Relaxed structures from a DFT study of a Si dangling bond (backed by two Si and one O) near the interface of Al-doped HfO2/SiO2 on Si(001)

They can include metastable forms and reference structures, such as a clean host or a free molecule. Learned potentials proposed many of the starting structures, and made any amorphous part.

A periodic cell (Al8H7Hf60O260Si244, net moment 1 μB), relaxed in HSE06:
579
Lattice="10.8885 10.8885 0 -10.8885 10.8885 0 1.0586 -0.7859 38.2747" pbc="T T T"
O 0.195 5.351 -0.003
O 0.193 16.229 0.017
O -7.895 13.689 0.152
O 2.994 13.686 0.151
Si -1.473 9.183 0.293
Si -1.474 20.074 0.293
Si -8.905 12.442 0.412
Si 1.986 12.436 0.409
Si -0.919 4.241 0.484
Si 1.236 6.488 0.541
Si -0.924 15.12 0.507
Si 1.238 17.377 0.544
Si -3.619 6.92 0.564
Si -4.412 11.645 0.579
Si 6.476 11.645 0.58
Si -3.621 17.811 0.562
Si -6.063 9.928 0.662
Si 4.826 9.928 0.663
Si -6.769 14.732 0.673
Si 4.12 14.73 0.673
Si 0.249 2.604 1.683
Si 0.118 8.129 1.747
Si -2.553 10.766 1.704
Si 8.337 10.768 1.706
Si 0.254 13.478 1.685
Si 0.118 19.019 1.746
Si -5.185 8.118 1.84
Si 5.705 8.12 1.841
Si -7.878 10.848 1.801
Si 3.012 10.847 1.803
Si -2.463 5.362 1.853
Si 2.888 5.42 1.853
Si -5.229 13.462 1.86
Si 5.662 13.463 1.861
Si -2.472 16.254 1.856
Si 2.89 16.306 1.854
Si -1.153 1.268 3.032
Si -1.156 12.152 3.032
Si -3.852 3.985 3.141
Si 4.287 6.777 3.15
Si -9.323 9.469 3.059
Si 1.565 9.468 3.059
Si -3.855 14.871 3.141
Si 1.554 3.974 3.156
Si -6.601 6.776 3.151
Si -1.159 6.766 3.208
Si -3.815 9.429 3.214
Si 7.074 9.431 3.215
Si 1.556 14.86 3.155
Si -1.16 17.658 3.208
Si -6.611 12.185 3.263
Si 4.28 12.185 3.264
Si -10.678 10.824 4.438
Si 0.211 10.824 4.437
Si -2.477 2.632 4.467
Si -5.229 5.376 4.476
Si 0.215 5.366 4.507
Si -7.976 8.131 4.481
Si 2.914 8.132 4.482
Si -5.214 10.802 4.54
Si 5.676 10.803 4.542
Si -2.477 13.519 4.466
Si -5.23 16.265 4.475
Si 0.212 16.252 4.502
Si -2.502 8.086 4.587
Si -7.977 13.558 4.561
Si 2.915 13.557 4.563
Si -2.501 18.979 4.59
Si 1.58 6.741 5.84
Si -3.85 12.19 5.85
Si 1.578 17.628 5.837
Si 1.543 1.286 5.862
Si -1.154 4.01 5.856
Si 4.302 4.038 5.857
Si -3.891 6.72 5.888
Si 6.997 6.721 5.887
Si -6.61 9.46 5.874
Si -1.12 9.475 5.854
Si 4.279 9.461 5.874
Si 1.543 12.174 5.862
Si 7.039 12.19 5.851
Si -1.155 14.898 5.855
Si 4.304 14.926 5.859
Si -1.119 20.367 5.856
Si 0.201 2.657 7.225
Si -2.516 5.363 7.233
Si 2.948 5.4 7.202
Si -5.255 8.094 7.233
Si 0.217 8.097 7.203
Si 5.634 8.094 7.233
Si -7.971 10.828 7.229
Si -2.495 10.83 7.197
Si 2.918 10.828 7.229
Si 8.395 10.831 7.199
Si 0.2 13.545 7.224
Si -5.227 13.554 7.199
Si 5.664 13.554 7.201
Si -2.516 16.251 7.232
Si 2.947 16.288 7.2
Si 0.217 18.985 7.202
Si 1.588 4.037 8.547
Si -3.87 9.484 8.548
Si 7.019 9.485 8.549
Si 1.588 14.925 8.547
Si -1.162 1.292 8.574
Si -3.885 4.01 8.584
Si -6.612 6.738 8.59
Si 4.278 6.738 8.591
Si -1.15 6.753 8.577
Si -9.338 9.453 8.57
Si 1.551 9.454 8.571
Si -6.59 12.202 8.569
Si -1.162 12.179 8.572
Si 4.299 12.203 8.569
Si -3.886 14.898 8.582
Si -1.151 17.641 8.576
Si 0.181 -0.081 9.928
Si -2.531 2.633 9.924
Si 2.931 2.68 9.922
Si -5.244 5.378 9.936
Si 0.243 5.396 9.917
Si 5.644 5.377 9.935
Si -7.981 8.105 9.924
Si -2.527 8.134 9.921
Si 2.908 8.106 9.924
Si 8.362 8.133 9.921
Si -5.213 10.847 9.926
Si 0.181 10.808 9.928
Si 5.675 10.847 9.927
Si -2.532 13.521 9.922
Si 2.931 13.568 9.922
Si 0.243 16.284 9.916
Si 1.557 1.291 11.236
Si -1.134 3.998 11.202
Si -6.606 9.475 11.227
Si 4.283 9.476 11.227
Si 1.556 12.179 11.236
Si -1.134 14.886 11.2
Si 4.293 4.022 11.307
Si -3.902 6.782 11.259
Si 1.573 6.766 11.322
Si 6.986 6.782 11.259
Si -1.197 9.49 11.327
Si 9.692 9.49 11.327
Si -3.862 12.187 11.342
Si 7.027 12.187 11.343
Si 4.293 14.911 11.307
Si 1.572 17.654 11.322
Si -2.47 5.4 12.494
Si -2.469 16.288 12.494
Si 0.168 2.614 12.582
Si -5.301 8.132 12.624
Si 5.588 8.132 12.624
Si -7.938 10.848 12.572
Si 2.95 10.849 12.572
Si 0.167 13.502 12.582
Si 2.964 5.409 12.668
Si 0.18 8.137 12.664
Si -5.227 13.563 12.682
Si 5.661 13.563 12.683
Si 2.964 16.298 12.668
Si 0.18 19.025 12.663
Si -2.54 10.826 12.766
Si 8.348 10.826 12.766
Si 1.551 3.995 13.867
Si -3.836 4.135 13.902
Si -9.308 9.52 13.948
Si 1.58 9.52 13.948
Si 1.551 14.883 13.867
Si -3.836 15.023 13.902
Si -1.197 6.735 13.951
Si -6.598 12.171 14.001
Si 4.29 12.171 14.001
Si -1.197 17.623 13.95
Si -1.157 1.326 14.104
Si -6.586 6.76 14.088
Si 4.302 6.76 14.088
Si -3.982 9.453 14.065
Si 6.907 9.453 14.065
Si -1.157 12.214 14.103
Si -3.006 7.63 15.141
Si 7.883 7.63 15.141
Si 2.74 2.521 15.224
Si -0.002 5.125 15.176
Si -4.667 5.904 15.203
Si 6.222 5.904 15.203
Si 2.739 13.409 15.224
Si -0.002 16.013 15.176
Si 0.585 0.257 15.324
Si -2.306 3.043 15.275
Si -7.856 8.323 15.337
Si 3.032 8.323 15.337
Si 0.585 11.145 15.323
Si -2.306 13.931 15.275
Si -5.628 10.538 15.417
Si 5.26 10.538 15.417
O -1.126 4.079 15.727
O -1.126 14.968 15.727
O 1.642 1.42 15.752
O -6.741 9.409 15.822
O 4.147 9.409 15.823
O 1.641 12.309 15.752
H 3.352 3.183 16.402
H 3.351 14.072 16.401
O 0.805 5.64 16.484
H -2.651 7.957 16.54
H 8.237 7.957 16.54
O 0.805 16.528 16.484
O 2.26 7.79 16.678
O -3.096 13.568 16.657
O 7.793 13.568 16.657
O 2.26 18.679 16.678
O -4.773 5.432 16.77
O 6.116 5.432 16.77
O 0.257 10.45 16.767
O 11.146 10.45 16.767
O -5.205 11.169 16.846
O 5.684 11.169 16.846
Si 1.176 6.868 17.446
Si 1.176 17.756 17.446
O -1.196 1.427 17.821
O -0.189 7.645 17.805
O -1.196 12.316 17.821
O -0.189 18.533 17.805
Si -0.389 10.973 18.142
Si 10.5 10.973 18.142
Si -2.606 13.033 18.1
Si 8.282 13.033 18.1
O 4.027 5.147 18.232
O 4.028 16.035 18.232
Si -5.313 5.592 18.27
Si 5.576 5.592 18.269
Si -4.897 11 18.431
Si 5.991 11 18.431
O -4.368 9.509 18.71
O 6.52 9.509 18.71
O -1.372 9.814 18.672
O 9.517 9.813 18.673
O -3.692 12.041 18.707
O 7.196 12.041 18.707
O 1.77 6.306 18.831
O -5.18 7.096 18.817
O 5.709 7.096 18.816
O 1.77 17.194 18.831
O -2.613 7.577 18.968
O 8.276 7.577 18.967
Si -1.145 8.236 18.954
Si -1.145 19.124 18.954
O -2.363 3.283 19.22
O -2.364 14.171 19.22
O -4.545 15.524 19.305
O 6.343 15.524 19.306
O 0.652 0.415 19.35
Si 2.908 5.305 19.375
Si -4.085 8.108 19.43
Si 6.803 8.108 19.43
O 0.652 11.303 19.35
O -6.104 11.351 19.43
O 4.785 11.351 19.43
Si 2.908 16.194 19.375
O 2.259 3.85 19.707
O 2.259 14.738 19.707
Si -3.336 4.105 20.207
Si -3.337 14.994 20.207
O -0.457 8.08 20.405
O -0.457 18.968 20.405
O 3.566 5.918 20.72
O 3.566 16.806 20.72
O -2.414 5.315 20.801
O -2.414 16.203 20.801
Si 0.239 0.758 20.878
Si 0.238 11.647 20.878
O -4.147 8.177 21.042
O 6.742 8.177 21.041
O -1.39 11.87 20.955
O 9.499 11.87 20.954
Si 2.237 3.105 21.139
Si 2.237 13.993 21.14
O 0.929 2.145 21.337
O -4.07 11.1 21.319
O 6.819 11.1 21.319
O 0.929 13.034 21.337
Hf -6.059 11.61 21.399
Hf 4.829 11.61 21.399
O -7.338 13.144 21.438
O 3.55 13.144 21.438
O -3.984 14.142 21.439
O 6.905 14.142 21.439
O 0.608 10.41 21.857
Si -2.608 11.347 21.854
Si 8.28 11.347 21.853
O 0.608 21.298 21.857
Si -1.817 5.682 22.243
O 1.877 7.906 22.195
Hf -0.032 8.583 22.219
O -7.072 10.183 22.211
O 3.817 10.183 22.211
Si -1.817 16.571 22.243
O 1.877 18.795 22.195
Hf -0.032 19.471 22.219
O 2.071 4.287 22.268
O 2.071 15.175 22.269
O -0.265 5.434 22.526
Hf 2.955 6.329 22.523
Al -3.303 8.478 22.488
Al 7.586 8.478 22.488
O -2.08 9.864 22.512
O 8.808 9.864 22.512
O -0.265 16.323 22.526
Hf 2.955 17.217 22.523
O -1.949 7.3 22.639
O -1.949 18.188 22.639
O -2.787 12.219 23.232
O 8.101 12.219 23.232
O -2.739 4.808 23.284
O -2.739 15.696 23.284
O -5.612 12.432 23.397
O 5.277 12.432 23.397
Hf -4.104 13.843 23.401
Hf 6.784 13.843 23.401
O -6.724 7.56 23.507
O 4.165 7.56 23.507
Al 0.82 4.452 23.57
Al 0.819 15.34 23.57
Hf -8.007 9.345 23.66
Hf 2.881 9.345 23.66
O -3.962 8.883 24.073
O 6.926 8.883 24.072
O 0.761 8.782 24.242
O 0.761 19.67 24.241
O 1.867 5.771 24.278
O -5.756 14.72 24.339
O 5.133 14.72 24.34
O 1.867 16.659 24.278
O -0.508 3.76 24.602
O -0.508 14.649 24.602
O 2.005 3.188 24.675
Hf -2.37 10.598 24.681
Hf 8.518 10.598 24.68
O -8.208 11.252 24.672
O 2.681 11.253 24.673
O -0.61 11.476 24.678
O 10.279 11.476 24.678
O 2.006 14.077 24.676
Hf -7.046 13.036 24.782
Hf 3.843 13.036 24.782
Hf -5.355 7.845 25.239
Hf 5.533 7.845 25.239
Hf -2.16 5.04 25.255
O -3.973 6.122 25.303
O 6.915 6.122 25.303
Hf -2.16 15.928 25.255
O -6.951 9.205 25.432
O 3.938 9.205 25.432
O -3.372 14.255 25.38
O 7.517 14.255 25.38
Hf 0.319 2.08 25.463
Hf 0.319 12.969 25.463
O -0.72 6.272 25.8
O -0.72 17.16 25.799
O 4.288 6.199 25.923
O -3.311 11.687 25.897
O 7.577 11.687 25.896
O 4.288 17.087 25.923
Hf 0.125 8.121 26.029
O -1.612 9.27 26.035
O 9.276 9.269 26.034
Hf 0.125 19.009 26.028
Hf 2.464 5.156 26.083
Hf 2.464 16.043 26.083
Hf 5.699 4.686 26.157
Hf 5.699 15.575 26.157
O -6.441 12.13 26.477
O 4.448 12.13 26.477
O 3.853 3.711 26.631
O 3.853 14.599 26.632
Hf -7.907 10.628 26.725
Hf 2.981 10.629 26.725
O 1.61 1.437 26.864
O 1.609 12.325 26.864
O 1.524 6.746 27.016
O -4.639 8.435 27.02
O 6.25 8.436 27.02
O 1.524 17.634 27.016
O 1.43 9.284 27.123
O 1.43 20.171 27.122
O -0.81 2.194 27.19
O 0.952 4.232 27.154
Hf -2.824 13.095 27.203
O -0.81 13.082 27.19
Hf 8.064 13.095 27.203
O 0.952 15.12 27.155
O -2.227 4.6 27.356
O -2.227 15.488 27.356
O -4.639 14.086 27.596
O 6.249 14.086 27.596
O -4.792 5.802 27.92
O 6.096 5.802 27.92
O -0.872 7.654 27.886
O -0.873 18.542 27.885
Hf -0.483 5.623 28.007
Hf -2.159 9.248 28.049
Hf 8.728 9.247 28.048
Hf -0.483 16.511 28.006
O -7.071 9.042 28.235
O 3.817 9.043 28.235
Hf -6.46 13.226 28.342
Hf 4.428 13.226 28.343
O -2.948 11.209 28.356
O 7.94 11.209 28.356
Hf 0.98 2.571 28.516
Hf 0.98 13.459 28.517
O -7.799 11.61 28.622
O 3.089 11.611 28.622
Hf -5.287 7.636 28.738
Hf 5.602 7.637 28.738
Hf 2.025 7.938 28.664
Hf 2.026 18.826 28.664
O 3.603 6.574 29.03
O 3.604 17.462 29.03
O 2.774 3.355 29.119
O -0.672 9.986 29.079
O 10.217 9.985 29.077
O 2.774 14.244 29.119
Hf -3.794 4.662 29.204
Hf -3.795 15.551 29.204
O -3.253 8.216 29.337
O 7.635 8.215 29.337
O -2.942 13.664 29.44
O 7.946 13.664 29.44
O -0.065 4.05 29.485
O -5.47 11.779 29.511
O 5.418 11.779 29.511
O -0.065 14.938 29.485
O 0.765 6.534 29.61
O 0.765 17.423 29.61
O 5.209 3.848 29.834
O -1.977 5.726 29.772
O 5.209 14.737 29.834
O -1.977 16.615 29.772
Hf -7.04 10.283 29.941
Hf 3.848 10.283 29.941
O -9.022 9.432 30.141
O 1.867 9.433 30.142
Hf -3.489 11.91 30.102
Hf 7.4 11.91 30.102
Hf 3.595 4.983 30.233
Hf 3.595 15.872 30.233
O 0.839 1.493 30.316
O 0.839 12.382 30.318
O -4.437 6.281 30.454
O 6.452 6.281 30.453
O -5.838 8.646 30.489
O 5.051 8.646 30.488
Al -2.807 7.064 30.74
Al 8.081 7.064 30.739
Hf 0.065 10.452 30.779
Hf 10.953 10.451 30.777
Hf 0.041 5.318 31.053
Hf 0.041 16.206 31.053
O -1.975 11.044 31.165
O 8.913 11.043 31.164
O 1.969 4.818 31.465
O 1.969 15.706 31.466
O 4.04 6.112 31.825
O -7.07 10.782 31.83
O 3.819 10.783 31.83
O -4.33 11.165 31.849
O 6.559 11.166 31.85
O 4.04 17.001 31.825
Al 1.223 2.184 31.932
Al 1.222 13.073 31.934
O -1.412 6.602 32.036
O -3.401 8.222 32.004
O 7.488 8.222 32.004
O -1.412 17.49 32.036
O -0.783 9.143 32.243
O 10.105 9.143 32.242
Hf -5.45 7.589 32.271
Hf 5.439 7.589 32.271
O -0.007 3.447 32.383
O -0.008 14.336 32.385
O 0.93 7.033 32.54
O 0.93 17.921 32.54
O 0.579 0.645 32.653
O 2.765 2.457 32.658
Si -5.738 10.865 32.694
Si 5.151 10.865 32.695
O 0.578 11.535 32.655
O 2.765 13.346 32.659
Hf -2.92 9.992 32.767
Hf 7.969 9.992 32.767
Si -0.505 7.679 32.907
Si -0.506 18.567 32.907
O -4.608 6.028 33.225
O 6.28 6.027 33.225
O -3.595 14.323 33.168
O 7.293 14.323 33.168
Hf 2.555 6.002 33.266
O -5.207 9.444 33.262
O 5.683 9.445 33.261
Hf 2.554 16.89 33.266
O -7.359 7.973 33.379
O 3.53 7.974 33.378
O -5.772 12.245 33.507
O 5.118 12.246 33.507
O 4.701 3.899 33.553
O -1.718 12.303 33.629
O 9.171 12.303 33.627
O 4.702 14.787 33.553
Si 3.95 2.463 33.734
Si 3.95 13.352 33.734
Si -4.69 15.426 33.771
Si 6.199 15.427 33.772
Si -0.195 0.927 34.057
Si 0.072 3.704 34.05
Si -0.196 11.817 34.06
Si 0.071 14.593 34.053
O 1.068 4.905 34.229
Si -2.583 13.603 34.237
Si 8.307 13.602 34.235
O 1.067 15.795 34.231
O -0.772 7.962 34.501
O -0.774 18.851 34.501
O -1.458 3.842 34.591
O -1.459 14.731 34.594
O 0.534 2.241 34.664
Si -7.674 8.832 34.732
Si 3.215 8.834 34.729
O -7.387 10.419 34.691
O -3.271 10.414 34.692
O 3.503 10.421 34.688
O 7.62 10.414 34.693
O 0.533 13.131 34.667
O 3.475 5.843 35.017
O 1.63 8.618 34.987
O -0.217 10.521 34.996
O 10.673 10.521 34.995
O 3.477 16.728 35.015
O 1.629 19.504 34.989
O 3.512 2.089 35.26
O -4.27 4.569 35.317
O 3.514 12.978 35.26
O -4.272 15.456 35.316
Si 0.133 8.986 35.441
Si 0.132 19.874 35.44
O -3.387 12.929 35.451
O 7.505 12.929 35.45
Si -3.802 11.401 35.861
Si 7.089 11.402 35.861
Si -6.995 11.507 35.865
Si 3.895 11.507 35.863
O -6.852 8.194 35.96
O 4.038 8.198 35.958
O -5.408 11.345 36.166
O 5.483 11.345 36.165
Si 3.907 6.621 36.341
Si 3.907 17.505 36.34
Si -4.506 4.945 36.844
Si 6.381 4.948 36.843
O -5.574 6.141 36.96
O 5.314 6.144 36.957
O -0.022 8.875 37.032
O -0.024 19.766 37.032
O -7.963 11.129 37.121
O 2.928 11.125 37.118
O -3.038 11.103 37.254
O 7.852 11.106 37.255
H -0.516 2.905 37.544
O -3.126 5.426 37.49
O 2.811 6.494 37.503
H -5.292 8.821 37.524
H 5.598 8.822 37.525
O -3.127 16.319 37.487
O 2.807 17.372 37.497
O -5.029 14.526 37.597
O 5.86 14.521 37.596
O -1.501 7.229 38.27
O -1.5 18.119 38.27
